Relaxed structures from a DFT study of interstitial Cu at the perfect screw dislocation in Si (Fd-3m)

They can include metastable forms and reference structures, such as a clean host or a free molecule. Learned potentials proposed many of the starting structures, and made any amorphous part.

The defect in the dipole's cell (CuSi576, charge -1), relaxed in r2SCAN:
577
Lattice="20.3435 -18.8596 1.9249 19.8426 18.8596 -1.9245 0 0 15.3992" pbc="T T T"
Si 28.896 9.82 -0.966
Si 13.297 8.96 -0.654
Si 26.662 9.08 -0.749
Si 24.427 5.972 -0.585
Si 13.287 6.604 -0.609
Si 22.201 9.849 -0.55
Si 24.419 13.01 -0.58
Si 17.767 5.877 -0.466
Si 19.985 6.687 -0.47
Si 19.98 9.043 -0.495
Si 15.515 9.77 -0.532
Si 15.515 12.128 -0.486
Si 22.197 12.206 -0.486
Si 17.732 12.936 -0.428
Si 17.789 3.523 -0.344
Si 17.72 15.292 -0.294
Si 19.927 16.109 -0.284
Si 39.061 0.392 0.021
Si 19.855 18.46 -0.037
Si 5.599 0.444 0.082
Si 28.748 0.54 0.217
Si 13.5 -2.813 0.341
Si 5.489 2.788 0.363
Si 34.525 3.475 0.389
Si 26.549 -2.525 0.453
Si 32.304 2.654 0.506
Si 11.317 -3.7 0.634
Si 7.721 3.508 0.616
Si 11.31 -6.018 0.709
Si 7.717 5.882 0.716
Si 30.024 6.68 0.833
Si 30.028 9.037 0.911
Si 29.133 -8.982 1.006
Si 9.059 -6.682 1.037
Si 29.124 -6.584 1.012
Si 9.945 8.99 1.012
Si 27.773 6.017 1.144
Si 9.938 6.632 1.068
Si 27.758 3.701 1.202
Si 12.176 9.752 1.231
Si 25.551 9.852 1.227
Si 31.367 -5.896 1.269
Si 25.55 12.216 1.297
Si 31.29 -3.53 1.399
Si 6.767 -2.664 1.375
Si 12.206 2.673 1.351
Si 25.524 2.928 1.427
Si 14.416 5.84 1.357
Si 16.637 6.645 1.438
Si 23.322 6.722 1.373
Si 16.636 9.001 1.405
Si 23.321 9.075 1.359
Si 18.855 9.809 1.434
Si 14.401 12.911 1.433
Si 4.551 -3.486 1.501
Si 14.426 3.482 1.487
Si 21.104 5.914 1.46
Si 18.848 12.164 1.488
Si 21.064 12.971 1.466
Si 33.544 -2.796 1.607
Si 10.282 -0.551 1.598
Si 18.909 2.743 1.612
Si 21.119 3.559 1.573
Si 21.037 15.325 1.613
Si 25.405 0.617 1.662
Si 33.463 -0.448 1.841
Si 23.292 -0.338 1.827
Si 16.771 -0.429 1.932
Si 12.403 0.349 1.874
Si 2.2 0.421 1.911
Si 18.974 0.392 1.865
Si 35.694 0.364 1.929
Si 6.677 -0.339 2.029
Si 21.169 -3.532 2.139
Si 23.338 -2.696 2.113
Si 19.159 -16.115 2.186
Si 21.371 -15.298 2.206
Si 16.818 -2.782 2.159
Si 21.352 -12.942 2.335
Si 19.081 -6.698 2.325
Si 21.294 -5.881 2.333
Si 14.611 -3.588 2.274
Si 35.655 2.71 2.269
Si 4.362 3.575 2.289
Si 16.883 -12.216 2.371
Si 23.572 -12.138 2.415
Si 16.875 -9.858 2.419
Si 23.575 -9.777 2.445
Si 19.096 -9.053 2.377
Si 14.633 -5.941 2.409
Si 14.66 -13.022 2.459
Si 25.818 -6.613 2.548
Si 10.154 -2.774 2.505
Si 31.163 3.487 2.546
Si 12.419 -9.085 2.615
Si 25.8 -8.976 2.597
Si 12.42 -6.737 2.622
Si 28.829 0.552 2.734
Si 8.817 2.865 2.663
Si 31.159 5.852 2.685
Si 26.625 -2.505 2.891
Si 8.711 0.558 2.934
Si 28.898 9.831 2.891
Si 7.938 -5.864 3.03
Si 28.063 -5.919 3.018
Si 28.917 2.858 3.036
Si 11.069 5.837 3.067
Si 26.667 6.72 3.132
Si 26.668 9.077 3.131
Si 32.53 -6.755 3.175
Si 7.947 -3.496 3.153
Si 11.067 3.473 3.19
Si 13.292 6.626 3.247
Si 13.292 8.987 3.202
Si 24.435 5.96 3.3
Si 15.515 9.778 3.319
Si 22.196 9.844 3.303
Si 24.413 13.001 3.261
Si 26.699 -0.218 3.416
Si 24.443 3.612 3.399
Si 17.759 5.872 3.384
Si 19.978 6.683 3.381
Si 19.975 9.039 3.355
Si 15.515 12.135 3.367
Si 22.191 12.2 3.364
Si 17.73 12.943 3.425
Si 34.744 -3.591 3.486
Si 30.414 -2.805 3.497
Si 3.401 -2.715 3.484
Si 15.561 2.698 3.467
Si 22.237 2.787 3.517
Si 17.777 3.516 3.505
Si 36.95 -2.779 3.568
Si 17.707 15.3 3.563
Si 19.916 16.112 3.572
Si 3.243 -0.375 3.825
Si 20.086 -0.391 3.817
Si 36.879 -0.425 3.798
Si 15.601 0.356 3.811
Si 22.273 0.436 3.764
Si 39.086 0.391 3.843
Si 19.835 18.463 3.838
Si 28.306 -3.709 3.914
Si 13.377 -0.461 3.92
Si 5.408 0.437 3.901
Si 32.496 0.36 3.891
Si 24.643 -3.46 3.981
Si 22.496 -16.09 4.105
Si 18.032 -15.338 4.143
Si 17.93 -3.566 4.103
Si 20.128 -2.742 4.065
Si 17.972 -5.919 4.245
Si 13.487 -2.804 4.196
Si 30.373 -0.538 4.187
Si 5.473 2.795 4.215
Si 18.011 -12.981 4.276
Si 24.69 -12.933 4.341
Si 20.232 -12.17 4.268
Si 20.229 -9.811 4.304
Si 22.452 -8.999 4.348
Si 15.755 -6.723 4.323
Si 22.444 -6.634 4.286
Si 34.524 3.494 4.254
Si 13.545 -12.237 4.43
Si 15.76 -9.079 4.359
Si 24.669 -5.816 4.383
Si 32.303 2.687 4.391
Si 26.914 -12.162 4.522
Si 13.542 -9.884 4.495
Si 26.928 -9.81 4.541
Si 11.269 -5.9 4.548
Si 11.257 -3.526 4.452
Si 7.66 3.678 4.504
Si 7.677 5.995 4.588
Si 30.025 6.648 4.674
Si 30.023 9.013 4.755
Si 29.191 -9.181 4.859
Si 29.229 -6.867 4.865
Si 9.054 -6.666 4.896
Si 9.942 6.613 4.945
Si 9.969 8.955 4.914
Si 27.809 5.874 5.004
Si 31.451 -6.057 5.115
Si 27.822 3.494 5.081
Si 12.188 9.745 5.123
Si 25.535 9.874 5.076
Si 6.774 -2.696 5.196
Si 12.212 2.646 5.232
Si 14.413 5.829 5.208
Si 23.314 6.721 5.231
Si 23.315 9.076 5.215
Si 25.534 12.227 5.15
Si 31.62 -3.734 5.258
Si 4.554 -3.502 5.339
Si 25.596 2.746 5.275
Si 14.431 3.467 5.342
Si 21.097 5.915 5.311
Si 16.634 6.642 5.29
Si 16.633 9 5.256
Si 18.854 9.81 5.284
Si 18.851 12.167 5.339
Si 14.415 12.902 5.304
Si 21.069 12.977 5.316
Cu 26.507 -2.515 5.397
Si 21.113 3.56 5.424
Si 33.742 -2.811 5.471
Si 25.702 0.366 5.509
Si 8.689 0.531 5.455
Si 18.902 2.744 5.459
Si 21.045 15.333 5.461
Si 6.571 -0.372 5.735
Si 16.771 -0.432 5.737
Si 23.458 -0.373 5.673
Si 33.681 -0.448 5.72
Si 18.959 0.392 5.695
Si 2.198 0.42 5.81
Si 35.841 0.372 5.785
Si 12.296 0.32 5.867
Si 19.168 -16.118 6.029
Si 21.316 -3.522 5.986
Si 16.816 -2.782 6.007
Si 23.573 -2.713 5.961
Si 21.379 -15.308 6.05
Si 14.608 -3.592 6.124
Si 35.683 2.712 6.112
Si 4.359 3.577 6.145
Si 21.357 -12.952 6.181
Si 16.888 -12.205 6.224
Si 19.106 -9.042 6.228
Si 19.099 -6.685 6.178
Si 21.318 -5.874 6.185
Si 14.667 -13.009 6.321
Si 23.576 -12.15 6.261
Si 16.884 -9.848 6.27
Si 23.571 -9.794 6.287
Si 14.631 -5.947 6.252
Si 12.41 -9.089 6.438
Si 25.8 -9.018 6.43
Si 12.409 -6.732 6.425
Si 25.807 -6.654 6.364
Si 28.287 -3.767 6.422
Si 8.822 2.749 6.374
Si 31.128 3.474 6.43
Si 10.157 -2.883 6.497
Si 31.139 5.846 6.544
Si 28.081 -6.069 6.709
Si 30.383 -0.609 6.704
Si 28.893 9.812 6.733
Si 10.264 -0.579 6.777
Si 7.92 -5.861 6.888
Si 11.055 5.818 6.932
Si 26.659 6.715 6.928
Si 26.66 9.066 6.949
Si 7.912 -3.497 7.032
Si 28.916 2.736 7.037
Si 11.034 3.457 7.026
Si 32.545 -6.763 7.087
Si 30.405 -2.921 7.057
Si 24.449 5.901 7.119
Si 13.289 6.596 7.1
Si 13.304 8.949 7.061
Si 24.416 13.013 7.122
Si 24.466 3.535 7.211
Si 17.763 5.882 7.236
Si 19.981 6.689 7.232
Si 19.976 9.045 7.208
Si 15.519 9.766 7.178
Si 22.196 9.854 7.155
Si 15.522 12.123 7.23
Si 22.192 12.211 7.219
Si 3.418 -2.715 7.327
Si 15.576 2.707 7.325
Si 22.242 2.76 7.347
Si 17.736 12.936 7.281
Si 34.788 -3.605 7.394
Si 17.785 3.528 7.357
Si 17.73 15.29 7.433
Si 19.932 16.112 7.43
Si 36.973 -2.78 7.459
Si 20.08 -0.403 7.636
Si 26.684 -0.435 7.552
Si 32.411 0.314 7.595
Si 22.288 0.406 7.563
Si 13.561 -0.451 7.739
Si 3.371 -0.372 7.684
Si 36.883 -0.428 7.702
Si 15.726 0.365 7.65
Si 39.07 0.394 7.719
Si 19.856 18.464 7.668
Si 5.595 0.446 7.783
Si 17.958 -3.561 7.938
Si 20.178 -2.753 7.886
Si 22.49 -16.086 7.966
Si 18.049 -15.329 7.988
Si 24.672 -3.519 7.963
Si 13.492 -2.81 8.044
Si 28.774 0.51 7.959
Si 18.02 -12.977 8.124
Si 20.237 -12.172 8.113
Si 22.448 -6.657 8.133
Si 17.97 -5.916 8.091
Si 26.91 -2.751 8.06
Si 5.486 2.79 8.064
Si 34.53 3.473 8.092
Si 24.692 -12.927 8.2
Si 20.231 -9.817 8.151
Si 15.756 -9.079 8.209
Si 22.452 -9.014 8.195
Si 15.751 -6.722 8.172
Si 24.674 -5.867 8.236
Si 32.311 2.645 8.213
Si 13.528 -12.229 8.284
Si 13.528 -9.865 8.343
Si 11.311 -3.702 8.335
Si 7.718 3.51 8.319
Si 26.908 -12.134 8.419
Si 26.918 -9.783 8.416
Si 11.306 -6.021 8.41
Si 7.714 5.885 8.422
Si 30.018 6.665 8.532
Si 30.024 9.025 8.61
Si 29.17 -9.103 8.703
Si 29.194 -6.759 8.694
Si 9.056 -6.688 8.736
Si 27.767 5.991 8.841
Si 9.934 6.631 8.796
Si 9.942 8.99 8.755
Si 27.754 3.667 8.899
Si 12.176 9.747 8.944
Si 25.55 9.847 8.921
Si 31.396 -5.936 8.964
Si 23.324 9.06 9.048
Si 25.549 12.212 8.993
Si 31.423 -3.562 9.099
Si 6.762 -2.661 9.076
Si 12.203 2.676 9.063
Si 25.573 2.757 9.142
Si 14.415 5.841 9.066
Si 16.635 6.646 9.143
Si 23.329 6.699 9.054
Si 16.634 9.002 9.115
Si 18.853 9.81 9.138
Si 14.395 12.908 9.145
Si 4.545 -3.484 9.203
Si 14.424 3.484 9.191
Si 21.107 5.903 9.153
Si 18.847 12.165 9.197
Si 21.062 12.977 9.17
Si 33.635 -2.812 9.302
Si 10.279 -0.55 9.297
Si 18.911 2.737 9.303
Si 21.125 3.546 9.261
Si 21.038 15.33 9.325
Si 25.508 0.382 9.409
Si 33.491 -0.465 9.542
Si 23.333 -0.394 9.539
Si 16.773 -0.431 9.626
Si 2.201 0.424 9.613
Si 12.398 0.352 9.579
Si 18.978 0.386 9.554
Si 35.71 0.362 9.629
Si 6.674 -0.336 9.73
Si 21.295 -3.541 9.847
Si 16.821 -2.784 9.843
Si 23.518 -2.734 9.849
Si 19.163 -16.114 9.885
Si 21.373 -15.298 9.906
Si 21.352 -12.943 10.034
Si 19.094 -6.696 10.023
Si 21.314 -5.892 10.031
Si 14.611 -3.589 9.966
Si 35.66 2.707 9.97
Si 4.363 3.582 9.991
Si 16.885 -12.216 10.071
Si 23.57 -12.142 10.113
Si 16.88 -9.858 10.118
Si 23.572 -9.784 10.141
Si 19.102 -9.053 10.075
Si 14.632 -5.943 10.106
Si 14.662 -13.024 10.16
Si 25.807 -6.63 10.225
Si 10.147 -2.773 10.203
Si 12.415 -9.09 10.314
Si 25.794 -8.983 10.292
Si 12.418 -6.741 10.321
Si 28.094 -3.538 10.308
Si 31.154 3.478 10.25
Si 8.815 2.868 10.364
Si 31.154 5.844 10.386
Si 28.045 -5.893 10.51
Si 28.791 0.539 10.485
Si 8.708 0.561 10.632
Si 28.896 9.828 10.588
Si 7.936 -5.867 10.727
Si 28.903 2.851 10.746
Si 11.061 5.85 10.788
Si 26.665 6.714 10.823
Si 26.666 9.071 10.825
Si 32.527 -6.762 10.888
Si 7.943 -3.498 10.851
Si 11.062 3.482 10.902
Si 13.286 8.993 10.914
Si 30.27 -2.813 11.013
Si 24.44 5.931 10.973
Si 13.289 6.631 10.954
Si 15.511 9.782 11.028
Si 22.198 9.842 10.99
Si 24.416 13 10.958
Si 24.448 3.575 11.058
Si 17.761 5.868 11.081
Si 19.98 6.678 11.072
Si 19.979 9.035 11.051
Si 15.505 12.139 11.078
Si 22.195 12.199 11.058
Si 17.723 12.945 11.133
Si 34.73 -3.597 11.224
Si 3.402 -2.712 11.19
Si 15.562 2.696 11.163
Si 22.237 2.77 11.203
Si 17.777 3.512 11.197
Si 36.938 -2.783 11.294
Si 26.743 -0.365 11.325
Si 17.695 15.301 11.281
Si 19.907 16.114 11.284
Si 22.272 0.419 11.446
Si 3.244 -0.371 11.528
Si 20.083 -0.4 11.501
Si 36.879 -0.428 11.507
Si 15.598 0.353 11.503
Si 39.085 0.39 11.548
Si 19.834 18.464 11.543
Si 13.376 -0.464 11.617
Si 32.496 0.348 11.576
Si 5.409 0.443 11.603
Si 20.132 -2.754 11.72
Si 22.498 -16.086 11.807
Si 18.035 -15.34 11.843
Si 17.929 -3.571 11.777
Si 30.374 -0.565 11.836
Si 17.974 -5.924 11.938
Si 24.633 -3.491 11.86
Si 13.481 -2.807 11.886
Si 5.475 2.802 11.917
Si 18.01 -12.984 11.976
Si 24.691 -12.923 12.043
Si 20.231 -12.175 11.968
Si 20.225 -9.818 12.005
Si 15.756 -6.726 12.019
Si 22.442 -6.655 11.988
Si 34.52 3.488 11.952
Si 13.54 -12.242 12.129
Si 15.759 -9.082 12.057
Si 22.448 -9.013 12.05
Si 24.664 -5.847 12.092
Si 11.252 -3.526 12.147
Si 26.853 -2.673 12.058
Si 32.298 2.677 12.087
Si 26.914 -12.145 12.224
Si 13.54 -9.888 12.193
Si 26.916 -9.789 12.242
Si 11.267 -5.901 12.244
Si 7.661 3.688 12.206
Si 7.675 6.008 12.287
Si 30.023 6.656 12.373
Si 29.143 -9.041 12.538
Si 29.141 -6.678 12.518
Si 30.022 9.018 12.453
Si 9.053 -6.668 12.593
Si 9.921 6.683 12.64
Si 9.924 9.053 12.602
Si 27.806 5.89 12.703
Si 31.403 -6.027 12.794
Si 27.805 3.517 12.781
Si 12.164 9.778 12.817
Si 25.537 9.874 12.771
Si 25.537 12.227 12.847
Si 31.404 -3.709 12.904
Si 6.778 -2.695 12.895
Si 12.216 2.64 12.929
Si 14.416 5.828 12.907
Si 23.311 6.726 12.901
Si 23.316 9.078 12.898
Si 4.56 -3.502 13.039
Si 25.557 2.827 12.99
Si 14.434 3.465 13.041
Si 21.097 5.914 13.002
Si 16.638 6.639 12.988
Si 16.638 8.998 12.955
Si 18.858 9.807 12.981
Si 18.854 12.164 13.036
Si 14.382 12.919 13.002
Si 21.073 12.974 13.013
Si 33.592 -2.816 13.148
Si 18.898 2.741 13.15
Si 21.108 3.559 13.107
Si 8.692 0.533 13.152
Si 25.629 0.495 13.219
Si 21.052 15.331 13.158
Si 33.656 -0.454 13.419
Si 6.574 -0.371 13.433
Si 16.764 -0.435 13.426
Si 23.419 -0.359 13.376
Si 18.949 0.39 13.377
Si 2.198 0.422 13.513
Si 35.824 0.363 13.486
Si 12.299 0.316 13.566
Si 19.168 -16.119 13.731
Si 21.216 -3.535 13.679
Si 16.803 -2.785 13.681
Si 23.403 -2.709 13.663
Si 21.38 -15.307 13.753
Si 14.6 -3.596 13.809
Si 35.675 2.705 13.811
Si 4.361 3.583 13.847
Si 21.356 -12.951 13.883
Si 16.884 -12.21 13.924
Si 19.099 -9.049 13.928
Si 19.091 -6.695 13.878
Si 14.63 -5.949 13.947
Si 21.309 -5.885 13.885
Si 14.662 -13.014 14.02
Si 23.575 -12.146 13.965
Si 16.878 -9.853 13.97
Si 23.569 -9.789 13.995
Si 12.409 -9.087 14.135
Si 25.796 -9.005 14.142
Si 12.408 -6.731 14.122
Si 25.784 -6.642 14.076
Si 8.825 2.752 14.069
Si 31.124 3.486 14.122
Si 27.954 -3.466 14.23
Si 10.16 -2.881 14.196
Si 31.138 5.855 14.242
Si 27.992 -5.835 14.372
Si 30.354 -0.579 14.356
Si 10.266 -0.577 14.477
Si 7.922 -5.86 14.587
Si 11.053 5.83 14.605
Si 26.658 6.732 14.63
Si 7.916 -3.496 14.731
Si 30.215 -2.872 14.734
Si 28.907 2.767 14.729
Si 11.036 3.465 14.711
Si 32.502 -6.727 14.776
Si 24.417 3.634 14.897
Si 3.424 -2.716 15.025
Si 15.58 2.703 15.022
Si 22.22 2.789 15.046
Si 34.691 -3.587 15.077
Si 36.91 -2.779 15.154
Si 20.047 -0.392 15.33
Si 26.575 -0.245 15.258
Si 32.383 0.325 15.283
Si 15.73 0.361 15.348
Si 22.245 0.436 15.252
Si 13.566 -0.456 15.435
Si 3.375 -0.372 15.384
Si 36.869 -0.428 15.402
Si 17.902 -3.565 15.628
Si 24.45 -3.496 15.638
Si 20.096 -2.745 15.571
Si 22.492 -16.084 15.668
Si 18.042 -15.334 15.688
Si 18.016 -12.98 15.824
Si 20.234 -12.174 15.814
Si 22.439 -6.655 15.846
Si 17.96 -5.919 15.789
Si 24.695 -12.92 15.902
Si 20.225 -9.818 15.853
Si 15.753 -9.08 15.908
Si 22.445 -9.012 15.902
Si 15.744 -6.724 15.871
Si 24.66 -5.841 15.948
Si 13.527 -12.227 15.982
Si 13.525 -9.863 16.041
Si 26.912 -12.123 16.121
Si 26.918 -9.769 16.119
